Relaxed structures: P-4m2 Ga2AsP(100) [zincblende (110)] on P4/nmm SrTiN2(001)

2 cells of Ga2AsP(100) on 3 of SrTiN2(001), with [010] along [100]; the film is strained by +4.6% and −0.9% in the plane and −1.3% along its normal. The learned potential PET-MAD placed the film on the substrate, for up to three pairs of terminations. DFT then relaxed up to 6 Å on each side of the interface, with the rest of the substrate held and the rest of the film rigid, and the same atoms of each slab alone.

The interface (12 As, 24 Ga, 36 N, 12 P, 18 Sr and 18 Ti atoms), relaxed in r2SCAN+rVV10:
120
Lattice="3.877 0 0 0 11.6311 0 0 0 60.48" pbc="T T F"
Sr 0.007 1.942 7.914
Sr 0.007 5.819 7.914
Sr 0.007 9.696 7.914
N 1.942 0 8.071
N 1.942 3.877 8.071
N 1.942 7.754 8.071
Ti 1.94 0.003 9.887
Ti 1.94 3.88 9.887
Ti 1.94 7.757 9.887
N 3.875 0.002 10.546
N 1.935 1.941 10.549
N 3.875 3.879 10.546
N 1.935 5.818 10.549
N 3.875 7.756 10.546
N 1.935 9.695 10.549
Ti 0 1.94 11.204
Ti 0 5.817 11.204
Ti 0 9.694 11.204
N 0 1.938 13.033
N 0 5.816 13.033
N 0 9.693 13.033
Sr 1.939 0 13.139
Sr 1.939 3.877 13.139
Sr 1.939 7.754 13.139
Sr 0 1.938 15.629
Sr 0 5.816 15.629
Sr 0 9.693 15.629
N 1.939 0 15.736
N 1.939 3.877 15.736
N 1.939 7.754 15.736
Ti 1.939 0 17.564
Ti 1.939 3.877 17.564
Ti 1.939 7.754 17.564
N 0 0 18.23
N 1.939 1.938 18.23
N 0 3.877 18.23
N 1.939 5.816 18.23
N 0 7.754 18.23
N 1.939 9.693 18.23
Ti 0 1.938 18.897
Ti 0 5.816 18.897
Ti 0 9.693 18.897
N 0 1.938 20.725
N 0 5.816 20.725
N 0 9.693 20.725
Sr 1.939 0 20.831
Sr 1.939 3.877 20.831
Sr 1.939 7.754 20.831
Sr 0 1.938 23.321
Sr 0 5.816 23.321
Sr 0 9.693 23.321
N 1.939 0 23.428
N 1.939 3.877 23.428
N 1.939 7.754 23.428
Ti 1.939 7.739 25.227
Ti 1.939 0.031 25.267
Ti 1.939 3.85 25.261
N 1.939 5.784 25.835
N 1.939 9.712 25.848
N 0 3.813 25.872
N 0 7.736 25.862
N 0 0.062 25.989
N 1.939 1.938 26.074
Ti 0 5.773 26.515
Ti 0 9.667 26.507
Ti 0 2.006 26.729
N 0.001 5.79 28.288
N 0 9.607 28.293
Sr 1.939 11.427 28.417
Sr 1.939 7.736 28.45
N 0.001 2.078 28.638
Sr 1.939 4.163 28.914
Ga 0.001 1.715 30.548
P 1.94 0.608 31.172
P 1.94 6.547 31.193
Ga 0.001 7.732 31.645
As 0.002 3.589 32.718
Ga 1.94 5.044 33.071
As 0.002 9.573 33.125
Ga 1.94 11.047 33.142
Ga 0.002 2.226 34.834
P 1.941 0.823 35.008
P 1.941 6.535 34.955
Ga 0.002 7.932 34.991
As 0.002 3.67 36.878
Ga 1.941 5.164 36.876
As 0.002 9.486 36.878
Ga 1.941 10.979 36.876
P 1.942 0.763 38.807
Ga 0.005 2.17 38.809
P 1.942 6.579 38.807
Ga 0.005 7.986 38.809
As 0.002 3.67 40.74
Ga 1.941 5.164 40.738
As 0.002 9.486 40.74
Ga 1.941 10.979 40.738
P 1.942 0.763 42.67
Ga 0.005 2.17 42.672
P 1.942 6.579 42.67
Ga 0.005 7.986 42.672
As 0.002 3.67 44.603
Ga 1.941 5.164 44.601
As 0.002 9.486 44.603
Ga 1.941 10.979 44.601
P 1.942 0.763 46.532
Ga 0.005 2.17 46.535
P 1.942 6.579 46.532
Ga 0.005 7.986 46.535
Ga 1.943 5.155 48.44
Ga 1.943 10.97 48.44
As 0.004 3.642 48.491
As 0.004 9.457 48.491
P 1.94 0.772 50.371
P 1.94 6.587 50.371
Ga 0.004 2.173 50.499
Ga 0.004 7.989 50.499
Ga 1.935 4.754 51.837
Ga 1.935 10.57 51.837
As 3.873 3.536 52.566
As 3.873 9.352 52.566

The strained slab of P-4m2 Ga2AsP(100) [zincblende (110)] alone (12 As, 24 Ga and 12 P atoms), relaxed in r2SCAN+rVV10:
48
Lattice="3.877 0 0 0 11.6311 0 0 0 35.84" pbc="T T F"
P 1.941 0.595 7.123
P 1.94 6.411 7.122
Ga 0.002 1.753 7.672
Ga 0.002 7.569 7.671
Ga 1.942 5.146 9.13
Ga 1.942 10.961 9.131
As 0.003 3.655 9.154
As 0.004 9.47 9.154
P 1.942 0.712 11.101
Ga 0.003 2.119 11.105
P 1.942 6.527 11.101
Ga 0.003 7.934 11.105
As 0.002 3.633 13.031
Ga 1.941 5.127 13.029
As 0.002 9.449 13.031
Ga 1.941 10.943 13.029
P 1.942 0.726 14.961
Ga 0.005 2.133 14.963
P 1.942 6.542 14.961
Ga 0.005 7.949 14.963
As 0.002 3.633 16.894
Ga 1.941 5.127 16.892
As 0.002 9.449 16.894
Ga 1.941 10.943 16.892
P 1.942 0.726 18.823
Ga 0.005 2.133 18.826
P 1.942 6.542 18.823
Ga 0.005 7.949 18.826
As 0.002 3.633 20.757
Ga 1.941 5.127 20.755
As 0.002 9.449 20.757
Ga 1.941 10.943 20.755
P 1.942 0.726 22.686
Ga 0.005 2.133 22.689
P 1.942 6.542 22.686
Ga 0.005 7.949 22.689
As 0.004 3.605 24.644
Ga 1.943 5.118 24.594
As 0.004 9.421 24.644
Ga 1.943 10.933 24.594
P 1.94 0.735 26.525
P 1.94 6.55 26.525
Ga 0.004 2.136 26.653
Ga 0.004 7.952 26.653
Ga 1.935 4.717 27.991
Ga 1.935 10.533 27.991
As 3.873 3.499 28.72
As 3.873 9.315 28.72

The interface (12 As, 24 Ga, 36 N, 12 P, 18 Sr and 18 Ti atoms), relaxed in r2SCAN+rVV10:
120
Lattice="3.877 0 0 0 11.6311 0 0 0 60.48" pbc="T T F"
Sr 0.007 1.942 7.581
Sr 0.007 5.819 7.581
Sr 0.007 9.696 7.581
N 1.942 0 7.738
N 1.942 3.877 7.738
N 1.942 7.754 7.738
Ti 1.94 0.003 9.553
Ti 1.94 3.88 9.553
Ti 1.94 7.757 9.553
N 3.875 0.002 10.213
N 1.935 1.941 10.215
N 3.875 3.879 10.213
N 1.935 5.818 10.215
N 3.875 7.756 10.213
N 1.935 9.695 10.215
Ti 0 1.94 10.871
Ti 0 5.817 10.871
Ti 0 9.694 10.871
N 0 1.938 12.699
N 0 5.816 12.699
N 0 9.693 12.699
Sr 1.939 0 12.805
Sr 1.939 3.877 12.805
Sr 1.939 7.754 12.805
Sr 0 1.938 15.295
Sr 0 5.816 15.295
Sr 0 9.693 15.295
N 1.939 0 15.402
N 1.939 3.877 15.402
N 1.939 7.754 15.402
Ti 1.939 0 17.23
Ti 1.939 3.877 17.23
Ti 1.939 7.754 17.23
N 0 0 17.896
N 1.939 1.938 17.896
N 0 3.877 17.896
N 1.939 5.816 17.896
N 0 7.754 17.896
N 1.939 9.693 17.896
Ti 0 1.938 18.563
Ti 0 5.816 18.563
Ti 0 9.693 18.563
N 0 1.938 20.391
N 0 5.816 20.391
N 0 9.693 20.391
Sr 1.939 0 20.497
Sr 1.939 3.877 20.497
Sr 1.939 7.754 20.497
Sr 0 1.938 22.987
Sr 0 5.816 22.987
Sr 0 9.693 22.987
N 1.939 0 23.094
N 1.939 3.877 23.094
N 1.939 7.754 23.094
Ti 1.939 0.002 24.916
Ti 1.939 3.885 24.926
Ti 1.939 7.752 24.921
N 0.001 0.002 25.56
N 1.939 1.944 25.573
N 0.001 3.889 25.603
N 1.939 5.819 25.597
N 0.001 7.752 25.558
N 1.939 9.694 25.558
Ti 0.001 1.932 26.244
Ti 0.001 9.691 26.227
Ti 0.001 5.84 26.275
N 0.002 9.695 28.028
N 0.001 1.908 28.051
N 0.002 5.868 28.092
Sr 1.938 3.863 28.208
Sr 1.94 11.621 28.234
Sr 1.941 7.81 28.311
As 1.954 10.035 31.243
As 1.956 4.242 31.345
Ga 0.017 5.504 31.929
Ga 0.016 11.265 31.954
Ga 1.955 8.703 33.341
P 0.017 1.44 33.444
Ga 1.955 2.839 33.363
P 0.017 7.299 33.431
As 1.957 4.341 35.332
As 1.957 10.16 35.335
Ga 0.018 0.031 35.387
Ga 0.018 5.853 35.372
P 0.019 1.454 37.289
Ga 1.959 2.861 37.292
P 0.019 7.269 37.289
Ga 1.959 8.676 37.292
Ga 0.018 0.039 39.221
As 1.955 4.361 39.223
Ga 0.018 5.854 39.221
As 1.955 10.176 39.223
P 0.019 1.454 41.152
Ga 1.959 2.861 41.154
P 0.019 7.269 41.152
Ga 1.959 8.676 41.154
Ga 0.018 0.039 43.083
As 1.955 4.361 43.086
Ga 0.018 5.854 43.083
As 1.955 10.176 43.086
P 0.019 1.454 45.015
Ga 1.959 2.861 45.017
P 0.019 7.269 45.015
Ga 1.959 8.676 45.017
Ga 0.018 0.039 46.946
As 1.955 4.361 46.948
Ga 0.018 5.854 46.946
As 1.955 10.176 46.948
P 0.018 1.436 48.874
Ga 1.958 2.849 48.87
P 0.018 7.252 48.874
Ga 1.958 8.665 48.87
Ga 0.017 0.05 50.846
As 1.954 4.376 50.818
Ga 0.017 5.865 50.846
As 1.954 10.191 50.818
Ga 1.951 2.484 52.315
Ga 1.951 8.3 52.315
P 0.011 1.321 52.857
P 0.011 7.137 52.857

The strained slab of P-4m2 Ga2AsP(100) [zincblende (110)] alone (12 As, 24 Ga and 12 P atoms), relaxed in r2SCAN+rVV10:
48
Lattice="3.877 0 0 0 11.6311 0 0 0 35.84" pbc="T T F"
As 1.961 4.237 7.119
As 1.961 10.053 7.12
Ga 0.022 5.446 7.861
Ga 0.022 11.262 7.862
Ga 1.964 2.868 9.183
Ga 1.964 8.683 9.183
P 0.025 1.47 9.309
P 0.025 7.285 9.308
Ga 0.026 0.035 11.246
As 1.964 4.338 11.192
Ga 0.026 5.85 11.246
As 1.964 10.154 11.192
P 0.025 1.455 13.151
Ga 1.965 2.861 13.154
P 0.025 7.27 13.151
Ga 1.965 8.677 13.154
Ga 0.024 0.04 15.083
As 1.962 4.362 15.085
Ga 0.024 5.855 15.083
As 1.962 10.177 15.085
P 0.025 1.455 17.014
Ga 1.965 2.861 17.017
P 0.025 7.27 17.014
Ga 1.965 8.677 17.017
Ga 0.024 0.04 18.946
As 1.962 4.362 18.948
Ga 0.024 5.855 18.946
As 1.962 10.177 18.948
P 0.025 1.455 20.877
Ga 1.965 2.861 20.88
P 0.025 7.27 20.877
Ga 1.965 8.677 20.88
Ga 0.024 0.04 22.809
As 1.962 4.362 22.811
Ga 0.024 5.855 22.809
As 1.962 10.177 22.811
P 0.024 1.437 24.736
Ga 1.964 2.85 24.732
P 0.024 7.253 24.736
Ga 1.964 8.666 24.732
Ga 0.023 0.051 26.709
As 1.96 4.377 26.681
Ga 0.023 5.866 26.709
As 1.96 10.192 26.681
Ga 1.957 2.485 28.177
Ga 1.957 8.3 28.177
P 0.018 1.322 28.719
P 0.018 7.137 28.719
